Relaxed structures from a DFT study of Si substituting for Sc at the Σ5 (310)[001] symmetric tilt grain boundary in L12 Al3Sc

They can include metastable forms and reference structures, such as a clean host or a free molecule. Learned potentials proposed many of the starting structures, and made any amorphous part.

A periodic cell (Al132Sc43Si), relaxed in r2SCAN with the first 24 atoms held:
176
Lattice="8.1732 0 0 4.0866 12.923 0 0 0 29.1493" pbc="T T T"
Al 3.065 8.679 0.652
Al 7.152 8.679 0.652
Al 3.065 2.18 0.864
Al 7.152 2.18 0.864
Al 1.022 0.281 1.239
Al 5.108 0.281 1.239
Al 5.108 6.674 1.205
Al 9.195 6.674 1.205
Al 3.065 4.714 1.862
Al 7.152 4.714 1.862
Sc 7.152 11.267 1.947
Sc 11.238 11.267 1.947
Al 3.065 8.885 27.265
Al 7.152 8.885 27.265
Al 3.065 2.257 27.366
Al 7.152 2.257 27.366
Sc 5.108 10.694 28.375
Sc 9.195 10.694 28.375
Al 7.152 12.734 28.604
Al 11.238 12.734 28.604
Sc 5.108 3.984 28.725
Sc 9.195 3.984 28.725
Al 3.065 6.12 28.768
Al 7.152 6.12 28.768
Al 5.108 9.308 2.426
Al 9.195 9.308 2.426
Al 1.022 2.919 2.498
Al 5.109 2.919 2.497
Al 3.067 0.919 3.246
Al 7.152 0.92 3.245
Sc 3.066 7.349 3.209
Sc 7.152 7.349 3.211
Al 5.108 5.421 3.848
Al 9.195 5.421 3.849
Al 5.108 11.905 3.838
Al 9.195 11.904 3.838
Sc 3.066 3.51 4.532
Sc 7.153 3.51 4.531
Al 7.151 9.941 4.47
Al 11.238 9.941 4.474
Al 1.023 1.561 5.14
Al 5.109 1.561 5.14
Al 5.108 8.001 5.129
Al 9.197 8.001 5.128
Al 3.066 6.066 5.805
Al 7.151 6.063 5.805
Sc 7.152 12.54 5.763
Sc 11.238 12.543 5.761
Al 5.111 10.588 6.402
Al 9.193 10.588 6.402
Al 5.109 4.137 6.466
Al 9.196 4.137 6.466
Al 3.065 2.193 7.106
Al 7.152 2.194 7.101
Sc 3.065 8.638 7.078
Sc 7.152 8.634 7.068
Al 1.025 0.266 7.707
Al 5.104 0.266 7.707
Al 5.111 6.694 7.737
Al 9.193 6.695 7.737
Al 7.152 11.236 8.317
Al 11.238 11.249 8.304
Sc 3.064 4.757 8.417
Sc 7.151 4.754 8.415
Al 5.123 9.27 8.971
Al 9.178 9.27 8.971
Al 1.022 2.832 9.082
Al 5.106 2.833 9.081
Sc 3.065 0.875 9.671
Sc 7.151 0.891 9.653
Al 3.065 7.318 9.698
Al 7.151 7.316 9.726
Al 5.105 11.888 10.232
Al 9.197 11.888 10.231
Al 5.111 5.437 10.39
Al 9.187 5.436 10.391
Sc 7.15 9.937 10.848
Sc 11.238 9.938 10.769
Al 3.065 3.423 11.034
Al 7.151 3.435 11.04
Al 9.153 8.037 11.649
Al 1.019 1.466 11.685
Al 5.112 1.466 11.685
Al 5.147 8.037 11.651
Al 11.239 12.483 12.247
Al 7.15 12.427 12.315
Sc 3.063 6.103 12.426
Sc 7.152 6.047 12.512
Al 5.092 10.604 12.64
Al 9.209 10.603 12.639
Al 5.095 3.986 12.7
Al 9.209 3.985 12.698
Si 3.062 8.907 13.246
Sc 3.065 2.107 13.832
Sc 7.152 2.174 13.817
Al 5.066 12.915 14.102
Al 9.237 12.913 14.102
Sc 7.149 9.133 14.228
Al 5.011 7.097 14.259
Al 9.295 7.106 14.257
Al 4.454 10.209 15.086
Al 9.842 10.211 15.089
Al 5.162 4.333 15.211
Al 9.141 4.337 15.208
Al 7.152 6.291 15.739
Al 3.063 6.192 15.829
Al 7.151 12.563 15.865
Al 11.238 12.583 15.908
Sc 1.018 1.658 16.502
Sc 5.108 1.658 16.502
Al 5.25 8.24 16.617
Al 9.055 8.239 16.619
Al 3.064 3.624 16.973
Al 7.151 3.619 17.026
Al 7.152 10.124 17.107
Al 11.237 10.045 17.328
Sc 5.113 5.586 17.813
Sc 9.189 5.585 17.814
Al 5.111 11.967 17.772
Al 9.191 11.968 17.773
Al 3.064 1.026 18.422
Al 7.151 1.026 18.435
Al 3.065 7.505 18.474
Al 7.151 7.516 18.506
Al 1.028 2.979 19.056
Al 5.101 2.979 19.057
Sc 5.114 9.428 19.209
Sc 9.187 9.428 19.21
Al 3.064 4.907 19.737
Al 7.151 4.918 19.737
Al 7.151 11.38 19.748
Al 11.238 11.389 19.782
Sc 1.022 0.397 20.378
Sc 5.108 0.397 20.379
Al 5.102 6.844 20.427
Al 9.2 6.843 20.428
Al 3.064 2.336 21.011
Al 7.15 2.335 21.012
Al 3.065 8.79 21.096
Al 7.152 8.783 21.094
Sc 5.108 4.27 21.693
Sc 9.194 4.269 21.692
Al 5.115 10.743 21.723
Al 9.189 10.743 21.723
Al 3.065 6.204 22.338
Al 7.152 6.205 22.341
Al 7.152 12.67 22.324
Al 11.238 12.673 22.328
Al 1.021 1.688 22.951
Al 5.108 1.688 22.951
Sc 5.109 8.147 23.021
Sc 9.196 8.147 23.021
Al 3.065 3.637 23.628
Al 7.152 3.636 23.628
Al 7.152 10.088 23.672
Al 11.239 10.088 23.669
Al 5.11 5.568 24.331
Al 9.193 5.568 24.331
Sc 5.11 12.043 24.27
Sc 9.195 12.043 24.27
Al 3.066 1.032 24.887
Al 7.152 1.032 24.889
Al 3.066 7.459 24.953
Al 7.153 7.458 24.953
Sc 1.022 2.969 25.492
Sc 5.108 2.969 25.492
Al 5.108 9.49 25.603
Al 9.196 9.49 25.602
Al 7.151 11.406 26.236
Al 11.238 11.405 26.236
Al 3.065 4.863 26.345
Al 7.152 4.863 26.345
Al 1.022 0.452 26.906
Al 5.108 0.452 26.906
Sc 5.108 6.902 26.95
Sc 9.194 6.902 26.95

A periodic cell (Al132Sc43Si), relaxed in r2SCAN with the first 24 atoms held:
176
Lattice="8.1732 0 0 4.0866 12.923 0 0 0 29.1493" pbc="T T T"
Al 3.065 8.679 0.652
Al 7.152 8.679 0.652
Al 3.065 2.18 0.864
Al 7.152 2.18 0.864
Al 1.022 0.281 1.239
Al 5.108 0.281 1.239
Al 5.108 6.674 1.205
Al 9.195 6.674 1.205
Al 3.065 4.714 1.862
Al 7.152 4.714 1.862
Sc 7.152 11.267 1.947
Sc 11.238 11.267 1.947
Al 3.065 8.885 27.265
Al 7.152 8.885 27.265
Al 3.065 2.257 27.366
Al 7.152 2.257 27.366
Sc 5.108 10.694 28.375
Sc 9.195 10.694 28.375
Al 7.152 12.734 28.604
Al 11.238 12.734 28.604
Sc 5.108 3.984 28.725
Sc 9.195 3.984 28.725
Al 3.065 6.12 28.768
Al 7.152 6.12 28.768
Al 5.107 9.314 2.43
Al 9.195 9.314 2.431
Al 1.024 2.921 2.504
Al 5.108 2.921 2.505
Sc 3.065 7.362 3.218
Sc 7.152 7.364 3.21
Al 3.066 0.926 3.255
Al 7.151 0.925 3.255
Al 5.107 11.914 3.849
Al 9.195 11.915 3.849
Al 5.111 5.436 3.851
Al 9.192 5.436 3.851
Sc 3.065 3.526 4.547
Sc 7.153 3.524 4.538
Al 7.15 9.955 4.488
Al 11.238 9.959 4.482
Al 5.111 8.023 5.144
Al 9.191 8.023 5.145
Al 1.02 1.571 5.151
Al 5.111 1.571 5.151
Al 3.064 6.096 5.812
Al 7.151 6.086 5.811
Sc 11.237 12.549 5.787
Sc 7.15 12.556 5.785
Al 5.109 10.611 6.432
Al 9.193 10.611 6.432
Al 5.117 4.156 6.469
Al 9.185 4.157 6.469
Al 3.065 2.204 7.108
Al 7.15 2.212 7.114
Sc 3.064 8.68 7.093
Sc 7.15 8.66 7.116
Al 1.014 0.288 7.737
Al 5.114 0.288 7.737
Al 5.111 6.724 7.751
Al 9.19 6.723 7.751
Sc 3.063 4.769 8.375
Sc 7.149 4.786 8.424
Al 7.15 11.273 8.352
Al 11.237 11.263 8.382
Al 5.11 9.312 9.031
Al 9.19 9.311 9.033
Al 1.02 2.863 9.07
Al 5.106 2.863 9.069
Sc 3.064 0.904 9.673
Sc 7.151 0.927 9.696
Al 3.062 7.335 9.65
Al 7.15 7.357 9.731
Al 5.09 11.932 10.312
Al 9.21 11.931 10.312
Al 5.024 5.496 10.416
Al 9.273 5.497 10.417
Sc 11.237 9.923 10.925
Sc 7.15 10.034 10.872
Al 3.063 3.496 11.006
Al 7.15 3.474 11.058
Al 1.032 1.567 11.672
Al 5.097 1.567 11.672
Al 5.279 8.145 11.767
Al 9.024 8.142 11.762
Si 3.066 7.07 12.147
Al 7.151 12.524 12.319
Al 11.237 12.479 12.332
Sc 7.15 6.004 12.372
Al 4.992 4.152 12.714
Al 9.309 4.152 12.714
Al 5.133 10.698 12.807
Al 9.169 10.697 12.806
Sc 3.064 2.211 13.822
Sc 7.15 2.243 13.807
Al 1.02 0.192 14.043
Al 5.107 0.191 14.043
Al 4.971 6.693 14.065
Al 9.335 6.691 14.062
Sc 7.152 8.831 14.143
Sc 3.064 8.927 14.167
Al 5.094 4.234 15.264
Al 9.212 4.232 15.264
Al 5.121 10.7 15.451
Al 9.178 10.7 15.45
Al 7.153 6.241 15.746
Al 7.152 12.646 15.829
Al 11.239 12.633 15.822
Al 3.066 6.241 15.881
Al 5.125 8.138 16.401
Al 9.18 8.138 16.4
Sc 1.018 1.65 16.537
Sc 5.114 1.651 16.536
Al 3.066 3.595 17.048
Al 7.152 3.615 16.998
Al 7.151 9.978 17.08
Al 11.237 9.974 17.067
Sc 5.12 5.545 17.832
Sc 9.185 5.544 17.832
Al 5.108 11.991 17.826
Al 9.195 11.99 17.826
Al 3.066 1.004 18.436
Al 7.153 1.004 18.433
Al 3.065 7.474 18.429
Al 7.152 7.475 18.427
Al 1.022 2.956 19.083
Al 5.111 2.957 19.082
Sc 5.106 9.397 19.107
Sc 9.195 9.396 19.108
Al 3.065 4.895 19.745
Al 7.152 4.897 19.745
Al 7.151 11.345 19.73
Al 11.238 11.344 19.728
Sc 1.022 0.364 20.367
Sc 5.111 0.364 20.367
Al 5.109 6.834 20.4
Al 9.195 6.834 20.4
Al 3.065 2.312 21.021
Al 7.152 2.313 21.023
Al 3.066 8.77 21.047
Al 7.152 8.764 21.044
Sc 5.11 4.258 21.694
Sc 9.195 4.258 21.695
Al 5.109 10.709 21.684
Al 9.195 10.709 21.684
Al 3.066 6.194 22.327
Al 7.152 6.195 22.329
Al 7.152 12.644 22.311
Al 11.239 12.643 22.311
Al 1.022 1.668 22.95
Al 5.109 1.669 22.95
Sc 5.109 8.132 23.001
Sc 9.196 8.132 23.001
Al 3.065 3.623 23.625
Al 7.152 3.622 23.625
Al 7.153 10.07 23.644
Al 11.239 10.071 23.644
Al 5.109 5.559 24.323
Al 9.195 5.559 24.323
Sc 5.109 12.023 24.251
Sc 9.195 12.023 24.251
Al 3.066 1.017 24.882
Al 7.152 1.017 24.881
Al 3.067 7.454 24.942
Al 7.153 7.454 24.942
Sc 1.022 2.96 25.488
Sc 5.109 2.96 25.488
Al 5.108 9.481 25.591
Al 9.195 9.481 25.591
Al 7.151 11.399 26.227
Al 11.238 11.399 26.227
Al 3.066 4.857 26.343
Al 7.152 4.857 26.342
Al 1.022 0.442 26.898
Al 5.108 0.443 26.898
Sc 5.108 6.897 26.943
Sc 9.195 6.897 26.943

A periodic cell (Al132Sc43Si), relaxed in r2SCAN with the first 24 atoms held:
176
Lattice="8.1732 0 0 4.0866 12.923 0 0 0 29.1493" pbc="T T T"
Al 3.065 8.679 0.652
Al 7.152 8.679 0.652
Al 3.065 2.18 0.864
Al 7.152 2.18 0.864
Al 1.022 0.281 1.239
Al 5.108 0.281 1.239
Al 5.108 6.674 1.205
Al 9.195 6.674 1.205
Al 3.065 4.714 1.862
Al 7.152 4.714 1.862
Sc 7.152 11.267 1.947
Sc 11.238 11.267 1.947
Al 3.065 8.885 27.265
Al 7.152 8.885 27.265
Al 3.065 2.257 27.366
Al 7.152 2.257 27.366
Sc 5.108 10.694 28.375
Sc 9.195 10.694 28.375
Al 7.152 12.734 28.604
Al 11.238 12.734 28.604
Sc 5.108 3.984 28.725
Sc 9.195 3.984 28.725
Al 3.065 6.12 28.768
Al 7.152 6.12 28.768
Al 5.108 9.313 2.433
Al 9.195 9.313 2.434
Al 1.022 2.92 2.505
Al 5.109 2.921 2.505
Sc 3.065 7.359 3.219
Sc 7.152 7.359 3.219
Al 3.066 0.923 3.258
Al 7.152 0.922 3.257
Al 5.108 5.431 3.855
Al 9.194 5.431 3.854
Al 5.107 11.91 3.853
Al 9.194 11.911 3.853
Sc 3.066 3.52 4.54
Sc 7.151 3.52 4.54
Al 7.151 9.952 4.491
Al 11.237 9.952 4.492
Al 5.108 8.018 5.15
Al 1.022 1.568 5.158
Al 5.108 1.568 5.159
Al 9.194 8.018 5.15
Al 3.065 6.084 5.818
Al 7.15 6.084 5.818
Sc 7.15 12.548 5.794
Sc 11.237 12.548 5.794
Al 5.108 10.602 6.44
Al 9.194 10.602 6.44
Al 5.108 4.154 6.475
Al 9.195 4.153 6.475
Al 3.065 2.208 7.117
Al 7.15 2.208 7.116
Sc 3.063 8.661 7.11
Sc 7.15 8.661 7.11
Al 1.02 0.273 7.741
Al 5.107 0.273 7.742
Al 5.107 6.725 7.747
Al 9.194 6.724 7.746
Sc 3.064 4.787 8.429
Sc 7.149 4.787 8.43
Al 7.148 11.249 8.374
Al 11.239 11.25 8.374
Al 5.107 9.298 9.046
Al 9.193 9.296 9.049
Al 5.106 2.847 9.078
Al 1.02 2.852 9.073
Sc 3.063 0.897 9.685
Sc 7.15 0.898 9.684
Al 3.065 7.363 9.743
Al 7.149 7.364 9.744
Al 5.106 11.902 10.314
Al 9.193 11.903 10.31
Al 5.106 5.461 10.372
Al 9.192 5.469 10.365
Sc 7.153 9.961 10.918
Sc 11.233 9.96 10.918
Al 3.067 3.442 11.03
Al 7.147 3.443 11.03
Al 1.021 1.53 11.661
Al 5.108 1.522 11.68
Al 5.106 8.057 11.766
Al 9.192 8.068 11.766
Al 7.162 12.481 12.323
Al 11.224 12.482 12.322
Sc 3.066 6.033 12.36
Sc 7.149 6.033 12.36
Al 5.108 4.042 12.72
Al 9.194 4.057 12.698
Al 5.106 10.634 12.784
Al 9.194 10.676 12.812
Sc 3.024 2.227 13.845
Sc 7.19 2.23 13.844
Al 1.019 0.14 14.001
Al 5.107 0.201 14.078
Sc 3.061 8.923 14.142
Sc 7.155 8.923 14.142
Al 5.108 6.759 14.214
Al 9.196 6.808 14.185
Al 9.192 4.222 15.238
Al 5.11 4.19 15.264
Al 5.104 10.754 15.439
Al 9.195 10.753 15.464
Al 3.055 6.232 15.789
Al 7.163 6.233 15.79
Al 7.082 12.745 15.864
Al 11.303 12.749 15.868
Si 1.02 1.7 16.026
Al 5.11 8.211 16.433
Al 9.196 8.203 16.424
Sc 5.106 1.649 16.548
Al 2.982 3.505 16.987
Al 7.233 3.504 16.983
Al 7.142 10.024 17.059
Al 11.245 10.024 17.057
Sc 5.109 5.546 17.787
Sc 9.196 5.581 17.793
Al 9.195 12.039 17.841
Al 5.109 12.157 17.781
Al 3.026 1.033 18.411
Al 7.191 1.035 18.409
Al 3.071 7.496 18.406
Al 7.149 7.497 18.407
Al 1.023 2.908 18.957
Al 5.108 2.951 19.061
Sc 5.108 9.416 19.095
Sc 9.196 9.427 19.084
Al 3.054 4.896 19.704
Al 7.163 4.897 19.704
Al 7.143 11.377 19.714
Al 11.246 11.377 19.713
Sc 1.022 0.372 20.399
Sc 5.109 0.373 20.388
Al 5.109 6.841 20.374
Al 9.195 6.842 20.376
Al 3.059 2.32 21
Al 7.157 2.32 21.001
Al 3.066 8.778 21.031
Al 7.151 8.778 21.031
Sc 5.109 4.261 21.657
Sc 9.196 4.266 21.674
Al 5.109 10.714 21.672
Al 9.195 10.713 21.677
Al 3.067 6.202 22.304
Al 7.149 6.202 22.303
Al 7.159 12.651 22.309
Al 11.233 12.651 22.309
Al 1.022 1.686 22.943
Al 5.109 1.681 22.948
Sc 5.109 8.141 22.988
Sc 9.196 8.133 22.99
Al 3.067 3.629 23.611
Al 7.151 3.629 23.61
Al 7.154 10.074 23.637
Al 11.238 10.074 23.637
Sc 5.109 12.031 24.238
Sc 9.196 12.028 24.248
Al 5.109 5.563 24.306
Al 9.195 5.565 24.31
Al 3.067 1.025 24.877
Al 7.152 1.025 24.877
Al 3.067 7.458 24.933
Al 7.153 7.459 24.933
Sc 1.022 2.967 25.482
Sc 5.109 2.967 25.489
Al 5.109 9.484 25.586
Al 9.195 9.483 25.587
Al 7.15 11.401 26.224
Al 11.238 11.401 26.224
Al 3.065 4.861 26.338
Al 7.153 4.861 26.337
Al 1.021 0.445 26.893
Al 5.108 0.445 26.895
Sc 5.108 6.897 26.937
Sc 9.194 6.897 26.937

A periodic cell (Al132Sc43Si), relaxed in r2SCAN with the first 24 atoms held:
176
Lattice="8.1732 0 0 4.0866 12.923 0 0 0 29.1493" pbc="T T T"
Al 3.065 8.679 0.652
Al 7.152 8.679 0.652
Al 3.065 2.18 0.864
Al 7.152 2.18 0.864
Al 1.022 0.281 1.239
Al 5.108 0.281 1.239
Al 5.108 6.674 1.205
Al 9.195 6.674 1.205
Al 3.065 4.714 1.862
Al 7.152 4.714 1.862
Sc 7.152 11.267 1.947
Sc 11.238 11.267 1.947
Al 3.065 8.885 27.265
Al 7.152 8.885 27.265
Al 3.065 2.257 27.366
Al 7.152 2.257 27.366
Sc 5.108 10.694 28.375
Sc 9.195 10.694 28.375
Al 7.152 12.734 28.604
Al 11.238 12.734 28.604
Sc 5.108 3.984 28.725
Sc 9.195 3.984 28.725
Al 3.065 6.12 28.768
Al 7.152 6.12 28.768
Al 5.108 9.309 2.432
Al 9.195 9.309 2.432
Al 1.023 2.918 2.498
Al 5.107 2.917 2.499
Al 7.151 0.914 3.249
Sc 3.065 7.352 3.217
Sc 7.152 7.353 3.218
Al 3.066 0.915 3.25
Al 5.109 5.425 3.848
Al 9.195 5.425 3.848
Al 5.108 11.899 3.847
Al 9.194 11.899 3.847
Sc 3.065 3.515 4.529
Sc 7.152 3.513 4.524
Al 7.15 9.938 4.489
Al 11.238 9.938 4.487
Al 1.02 1.557 5.139
Al 5.109 1.557 5.139
Al 5.109 8.004 5.15
Al 9.195 8.004 5.15
Al 3.065 6.073 5.814
Al 7.151 6.07 5.816
Sc 7.15 12.531 5.782
Sc 11.237 12.529 5.778
Al 5.107 10.576 6.43
Al 9.196 10.577 6.431
Al 5.111 4.142 6.462
Al 9.191 4.142 6.462
Al 3.064 2.197 7.081
Al 7.151 2.194 7.088
Sc 3.063 8.631 7.115
Sc 7.151 8.635 7.115
Al 1.013 0.247 7.707
Al 5.114 0.247 7.706
Al 5.11 6.704 7.762
Al 9.191 6.704 7.762
Sc 3.063 4.777 8.405
Sc 7.15 4.771 8.42
Al 7.15 11.215 8.356
Al 11.236 11.216 8.363
Al 1.016 2.827 9.037
Al 5.11 2.827 9.037
Al 5.102 9.267 9.052
Al 9.197 9.267 9.052
Sc 3.063 0.864 9.6
Sc 7.15 0.857 9.636
Al 3.062 7.337 9.772
Al 7.151 7.319 9.779
Al 5.108 11.875 10.279
Al 9.191 11.875 10.28
Al 5.104 5.419 10.4
Al 9.194 5.42 10.398
Sc 7.149 9.928 10.903
Sc 11.236 9.963 10.938
Al 3.063 3.379 10.966
Al 7.15 3.405 11.003
Al 1.022 1.481 11.571
Al 5.108 1.48 11.571
Al 5.11 8.039 11.782
Al 9.189 8.04 11.781
Al 7.15 12.514 12.213
Sc 3.062 5.986 12.398
Al 11.236 12.473 12.4
Sc 7.15 5.926 12.456
Al 5.01 3.87 12.705
Al 9.287 3.873 12.702
Al 5.157 10.697 12.786
Al 9.141 10.696 12.786
Sc 7.151 2.22 13.738
Al 1.224 0.4 14.005
Al 4.904 0.4 14.006
Al 5.084 6.858 14.221
Al 9.216 6.859 14.221
Sc 7.149 8.94 14.163
Sc 3.062 9.046 14.165
Si 3.068 2.35 14.702
Al 5.174 4.301 15.21
Al 9.141 4.3 15.21
Al 5.133 10.828 15.427
Al 9.163 10.831 15.427
Al 11.238 12.73 15.636
Al 3.065 6.289 15.805
Al 7.152 6.327 15.797
Al 7.154 12.659 15.923
Al 5.1 8.266 16.446
Al 9.207 8.268 16.446
Sc 1.035 1.714 16.535
Sc 5.099 1.715 16.535
Al 7.154 3.644 17.035
Al 3.068 3.671 17.096
Al 7.15 10.037 17.09
Al 11.236 10.06 17.072
Sc 5.114 5.594 17.803
Sc 9.193 5.594 17.803
Al 5.093 12.031 17.833
Al 9.212 12.032 17.832
Al 7.153 1.041 18.416
Al 3.066 7.529 18.43
Al 7.152 7.523 18.439
Al 3.066 1.042 18.459
Al 1.023 3.002 19.087
Al 5.11 3.004 19.088
Sc 5.105 9.432 19.121
Sc 9.197 9.431 19.122
Al 3.066 4.943 19.745
Al 7.152 4.934 19.735
Al 7.151 11.381 19.727
Al 11.238 11.38 19.732
Sc 1.017 0.398 20.37
Sc 5.115 0.398 20.37
Al 5.11 6.865 20.397
Al 9.196 6.864 20.399
Al 3.066 2.346 21.025
Al 7.152 2.348 21.018
Al 3.066 8.792 21.054
Al 7.152 8.795 21.054
Sc 5.11 4.288 21.696
Sc 9.195 4.288 21.696
Al 5.111 10.736 21.691
Al 9.193 10.736 21.691
Al 3.066 6.221 22.33
Al 7.153 6.222 22.327
Al 7.152 12.669 22.314
Al 11.239 12.67 22.314
Al 1.022 1.694 22.951
Al 5.108 1.694 22.951
Sc 5.109 8.152 23.002
Sc 9.196 8.152 23.003
Al 3.066 3.642 23.627
Al 7.152 3.642 23.628
Al 7.153 10.091 23.646
Al 11.24 10.089 23.646
Al 5.109 5.576 24.325
Al 9.196 5.576 24.325
Sc 5.108 12.042 24.254
Sc 9.197 12.041 24.254
Al 3.066 1.033 24.879
Al 7.153 1.034 24.881
Al 3.067 7.467 24.943
Al 7.154 7.466 24.943
Sc 1.022 2.973 25.491
Sc 5.108 2.974 25.492
Al 5.108 9.493 25.593
Al 9.195 9.492 25.593
Al 7.151 11.407 26.228
Al 11.238 11.406 26.228
Al 3.065 4.866 26.343
Al 7.152 4.866 26.343
Al 5.108 0.45 26.899
Al 1.022 0.45 26.899
Sc 5.108 6.904 26.946
Sc 9.195 6.904 26.946

A periodic cell (Al132Sc43Si), relaxed in r2SCAN with the first 24 atoms held:
176
Lattice="8.1732 0 0 4.0866 12.923 0 0 0 29.1493" pbc="T T T"
Al 3.065 8.679 0.652
Al 7.152 8.679 0.652
Al 3.065 2.18 0.864
Al 7.152 2.18 0.864
Al 1.022 0.281 1.239
Al 5.108 0.281 1.239
Al 5.108 6.674 1.205
Al 9.195 6.674 1.205
Al 3.065 4.714 1.862
Al 7.152 4.714 1.862
Sc 7.152 11.267 1.947
Sc 11.238 11.267 1.947
Al 3.065 8.885 27.265
Al 7.152 8.885 27.265
Al 3.065 2.257 27.366
Al 7.152 2.257 27.366
Sc 5.108 10.694 28.375
Sc 9.195 10.694 28.375
Al 7.152 12.734 28.604
Al 11.238 12.734 28.604
Sc 5.108 3.984 28.725
Sc 9.195 3.984 28.725
Al 3.065 6.12 28.768
Al 7.152 6.12 28.768
Al 5.109 9.314 2.432
Al 9.194 9.314 2.432
Al 1.023 2.922 2.504
Al 5.108 2.922 2.504
Sc 3.065 7.364 3.226
Sc 7.152 7.361 3.221
Al 3.066 0.921 3.26
Al 7.152 0.923 3.257
Al 5.11 5.434 3.854
Al 9.194 5.434 3.853
Al 5.11 11.909 3.856
Al 9.192 11.908 3.855
Sc 3.066 3.526 4.538
Sc 7.153 3.519 4.535
Al 7.151 9.955 4.494
Al 11.238 9.959 4.489
Al 1.025 1.567 5.157
Al 5.107 1.567 5.157
Al 5.114 8.024 5.152
Al 9.189 8.023 5.153
Al 3.065 6.084 5.821
Al 7.151 6.091 5.816
Sc 7.151 12.542 5.803
Sc 11.237 12.55 5.782
Al 5.103 10.6 6.449
Al 5.109 4.159 6.471
Al 9.194 4.16 6.471
Al 9.2 10.6 6.45
Al 3.065 2.203 7.108
Al 7.151 2.21 7.103
Sc 3.064 8.662 7.073
Sc 7.15 8.669 7.109
Al 1.016 0.265 7.737
Al 5.113 0.265 7.737
Al 5.103 6.746 7.761
Al 9.199 6.747 7.76
Sc 3.063 4.779 8.419
Sc 7.15 4.807 8.426
Al 7.15 11.24 8.374
Al 11.237 11.216 8.43
Al 1.023 2.848 9.063
Al 5.104 2.847 9.064
Al 5.004 9.329 9.138
Al 9.294 9.33 9.136
Sc 3.064 0.887 9.675
Sc 7.15 0.916 9.651
Al 3.064 7.395 9.702
Al 7.15 7.38 9.729
Al 5.044 11.863 10.309
Al 9.255 11.863 10.31
Al 5.103 5.468 10.361
Al 9.194 5.467 10.362
Sc 7.15 9.985 10.886
Al 3.063 3.445 11.008
Al 7.15 3.435 11.012
Si 3.064 9.241 11.498
Al 1.014 1.512 11.639
Al 5.113 1.512 11.639
Al 5.244 8.028 11.789
Al 9.056 8.029 11.79
Al 11.236 12.486 12.234
Sc 3.064 6.069 12.35
Al 7.151 12.457 12.323
Sc 7.15 5.963 12.388
Al 5.086 4.024 12.688
Al 9.215 4.024 12.688
Al 5.058 10.616 12.722
Al 9.242 10.616 12.722
Sc 3.064 2.192 13.777
Sc 7.15 2.241 13.801
Al 0.986 0.164 14.005
Al 5.141 0.164 14.005
Sc 7.15 8.955 14.135
Al 5.118 6.78 14.219
Al 9.186 6.781 14.219
Sc 3.065 8.909 14.2
Al 5.12 4.228 15.226
Al 9.186 4.227 15.226
Al 5.097 10.736 15.403
Al 9.205 10.734 15.403
Al 3.066 6.237 15.786
Al 7.152 6.247 15.8
Al 7.152 12.616 15.767
Al 11.239 12.627 15.826
Al 5.12 8.214 16.448
Al 9.187 8.213 16.448
Sc 1.027 1.643 16.51
Sc 5.104 1.644 16.509
Al 3.066 3.6 17.001
Al 7.152 3.596 17.004
Al 7.151 10.006 17.074
Al 11.238 10.005 17.086
Sc 5.109 5.558 17.791
Sc 9.194 5.558 17.791
Al 5.117 11.99 17.82
Al 9.186 11.99 17.821
Al 3.066 1.006 18.419
Al 7.152 1.004 18.418
Al 3.065 7.488 18.424
Al 7.152 7.489 18.434
Al 1.023 2.962 19.059
Al 5.109 2.962 19.059
Sc 5.107 9.4 19.119
Sc 9.195 9.4 19.119
Al 3.065 4.9 19.72
Al 7.151 4.899 19.721
Al 7.151 11.349 19.73
Al 11.237 11.352 19.724
Sc 1.022 0.369 20.36
Sc 5.109 0.369 20.36
Al 5.109 6.833 20.39
Al 9.195 6.833 20.389
Al 3.064 2.317 21.004
Al 7.151 2.318 21.006
Al 3.065 8.765 21.047
Al 7.152 8.766 21.047
Sc 5.108 4.259 21.679
Sc 9.195 4.259 21.68
Al 5.108 10.713 21.686
Al 9.195 10.713 21.686
Al 3.065 6.195 22.318
Al 7.152 6.196 22.317
Al 7.152 12.647 22.306
Al 11.238 12.649 22.306
Al 1.022 1.672 22.941
Al 5.108 1.673 22.941
Sc 5.109 8.132 22.996
Sc 9.195 8.132 22.997
Al 3.065 3.624 23.616
Al 7.152 3.624 23.616
Al 7.152 10.073 23.643
Al 11.239 10.072 23.643
Sc 5.108 12.027 24.249
Sc 9.196 12.027 24.249
Al 5.108 5.559 24.316
Al 9.194 5.559 24.316
Al 3.066 1.021 24.877
Al 7.152 1.021 24.877
Al 3.067 7.454 24.939
Al 7.153 7.454 24.938
Sc 1.022 2.961 25.483
Sc 5.108 2.962 25.483
Al 5.108 9.482 25.59
Al 9.195 9.482 25.59
Al 7.151 11.4 26.226
Al 11.237 11.4 26.226
Al 3.066 4.858 26.339
Al 7.152 4.858 26.34
Al 1.021 0.444 26.896
Al 5.109 0.445 26.896
Sc 5.108 6.896 26.94
Sc 9.195 6.897 26.941
